Relaxed surfaces of ZrGeO4 (I41/a)

Miller indices refer to the conventional cell with roughly a = 4.9 Å, c = 10.6 Å. A slab's termination, or an adsorbate's site, needn't be the most stable one. Unless it was free, the lattice is the bulk crystal's, which may come from another functional.

A (101) slab (6 Ge, 24 O and 6 Zr atoms), relaxed in r2SCAN:
36
Lattice="4.8724 0 0 -2.4362 5.831 0 0 0 27.9746" pbc="T T F"
O -0.01 3.669 7.467
Ge 0.977 2.65 8.398
O 2.898 0.17 8.526
O 0.435 0.999 8.682
O 2.65 2.859 8.805
Zr -1.026 4.892 8.954
Zr 3.618 1.219 10.04
O 0.148 3.224 10.026
O 2.17 5.043 10.443
O -0.306 5.737 10.873
Ge 1.338 3.762 11.293
O 2.578 2.526 11.548
O -0.059 1.369 11.928
Ge 1.188 0.2 12.338
O 0.396 3.862 12.778
O 2.795 4.681 13.134
Zr 3.682 2.572 13.403
O 2.505 0.644 13.452
O -0.069 1.116 14.522
Zr 1.191 5.019 14.571
O 2.078 2.91 14.841
O -0.396 3.729 15.197
Ge 1.248 1.56 15.637
O 2.495 0.391 16.046
O 2.294 5.064 16.427
Ge -1.338 3.829 16.681
O 0.306 1.854 17.102
O 2.702 2.548 17.531
Zr 3.691 0.541 17.935
O -0.148 4.366 17.949
Zr 1.026 2.699 19.021
O 2.223 4.732 19.17
O 2.001 0.761 19.293
O -0.461 1.59 19.449
Ge -0.977 4.941 19.576
O 0.01 3.922 20.508

A (101) slab (6 Ge, 24 O and 6 Zr atoms), relaxed in r2SCAN:
36
Lattice="4.8724 0 0 -2.4362 5.831 0 0 0 27.2047" pbc="T T F"
O 0.205 2.571 7.257
O 1.864 4.943 7.665
Zr 3.791 1.045 7.821
O 1.955 0.102 8.128
Ge 1.17 3.503 8.389
O 2.63 2.553 8.896
O -0.095 1.192 9.523
Ge 1.291 0.037 9.713
O 0.311 3.83 9.948
O 2.809 4.642 10.586
Zr 3.64 2.592 10.826
O 2.504 0.605 10.867
Zr 1.235 5 11.948
O -0.136 1.15 12.004
O 2.023 2.893 12.22
O -0.386 3.75 12.57
Ge 1.2 1.57 13.068
O 2.505 0.442 13.464
O 2.367 5.113 13.741
Ge -1.2 3.985 14.136
O 0.386 1.805 14.634
O 2.849 2.662 14.984
O 0.136 4.404 15.201
Zr 3.637 0.555 15.257
O 2.368 4.95 16.338
Zr 1.232 2.963 16.378
O 2.063 0.913 16.618
O -0.311 1.725 17.256
Ge -1.291 5.518 17.492
O 0.095 4.363 17.681
O 2.242 3.002 18.308
Ge 3.702 2.052 18.816
O -1.955 5.453 19.077
Zr 1.081 4.509 19.384
O 3.008 0.612 19.54
O -0.205 2.984 19.948

A (101) slab (10 Ge, 40 O and 10 Zr atoms), relaxed in r2SCAN with the first 24 atoms held:
60
Lattice="4.8724 0 0 -2.4362 5.831 0 0 0 36.0582" pbc="T T F"
O 2.355 5.116 13.755
Ge -1.218 3.981 14.156
O 0.38 1.816 14.59
O 2.816 2.653 14.975
Zr 3.654 0.556 15.262
O 0.081 4.415 15.278
Zr 1.218 2.963 16.369
O 2.355 4.935 16.354
O 2.056 0.866 16.657
O -0.38 1.703 17.041
Ge -1.218 5.369 17.476
O 0.081 4.235 17.876
O 2.355 3.08 18.182
Ge 3.654 1.945 18.582
O -2.056 5.611 19.017
O 2.816 0.618 19.402
O 0.081 2.38 19.705
Zr 1.218 4.352 19.689
Zr 1.218 0.927 20.796
O 2.355 2.899 20.78
O -0.38 4.661 21.083
O 2.056 5.498 21.468
Ge -1.218 3.334 21.903
O 0.081 2.199 22.303
O 0.199 2.578 7.259
O 1.859 4.948 7.666
Zr 3.783 1.051 7.819
O 1.951 0.105 8.131
Ge 1.165 3.509 8.392
O 2.624 2.558 8.898
O -0.102 1.197 9.519
Ge 1.282 0.043 9.714
O 0.308 3.834 9.954
O 2.807 4.645 10.589
Zr 3.637 2.597 10.827
O 2.497 0.61 10.867
O -0.138 1.146 11.991
Zr 1.226 5.004 11.95
O 2.019 2.897 12.208
O -0.39 3.754 12.594
Ge 1.207 1.563 13.047
O 2.502 0.432 13.462
O 2.37 1.052 22.596
Ge 1.229 5.751 23.011
O 2.826 3.56 23.464
O 0.417 4.417 23.85
O 0.138 0.338 24.068
Zr 1.211 2.311 24.108
O 2.376 0.874 25.191
Zr -1.201 4.717 25.231
O -0.371 2.669 25.469
O 2.129 3.48 26.105
Ge 3.59 1.441 26.344
O 0.102 0.287 26.54
O -0.188 4.756 27.16
Ge 1.271 3.806 27.667
O 2.921 1.379 27.927
Zr 1.089 0.432 28.24
O 0.577 2.366 28.392
O 2.238 4.736 28.799

A (101) slab (10 Ge, 40 O and 10 Zr atoms), relaxed in r2SCAN with the first 24 atoms held:
60
Lattice="4.8724 0 0 -2.4362 5.831 0 0 0 36.8282" pbc="T T F"
O -0.081 1.14 14.525
Zr 1.218 4.999 14.541
O 2.056 2.902 14.828
O -0.38 3.739 15.213
Ge 1.218 1.574 15.647
O 2.517 0.439 16.048
O 2.355 5.116 16.354
Ge -1.218 3.981 16.754
O 0.38 1.816 17.188
O 2.816 2.653 17.573
Zr 3.654 0.556 17.861
O 0.081 4.415 17.876
Zr 1.218 2.963 18.967
O 2.355 4.935 18.952
O 2.056 0.866 19.255
O -0.38 1.703 19.64
Ge -1.218 5.369 20.074
O 0.081 4.235 20.475
O 2.355 3.08 20.78
Ge 3.654 1.945 21.181
O -2.056 5.611 21.615
O 2.816 0.618 22
O 0.081 2.38 22.303
Zr 1.218 4.352 22.288
O -0.019 3.661 7.459
Ge 0.97 2.642 8.39
O 2.894 0.161 8.523
O 0.429 0.991 8.673
O 2.641 2.852 8.803
Zr -1.033 4.887 8.946
Zr 3.615 1.212 10.04
O 0.139 3.215 10.017
O 2.164 5.036 10.441
O -0.313 5.735 10.865
Ge 1.331 3.748 11.281
O 2.575 2.52 11.548
O -0.063 1.365 11.93
Ge 1.194 0.207 12.334
O 0.394 3.859 12.766
O 2.806 4.683 13.133
Zr 3.67 2.579 13.418
O 2.51 0.636 13.451
Zr 1.202 0.941 23.411
O 2.363 2.883 23.377
O -0.37 4.667 23.695
O 2.042 5.491 24.062
Ge -1.194 3.312 24.494
O 0.063 2.154 24.898
O 2.298 0.999 25.28
Ge 1.105 5.602 25.547
O 2.749 3.615 25.964
O 0.272 4.314 26.387
O 4.733 0.304 26.811
Zr 1.258 2.307 26.788
Zr -1.403 4.463 27.882
O 2.231 0.667 28.025
O -0.429 2.528 28.155
O 1.978 3.358 28.305
Ge 3.903 0.877 28.439
O 2.455 5.689 29.369
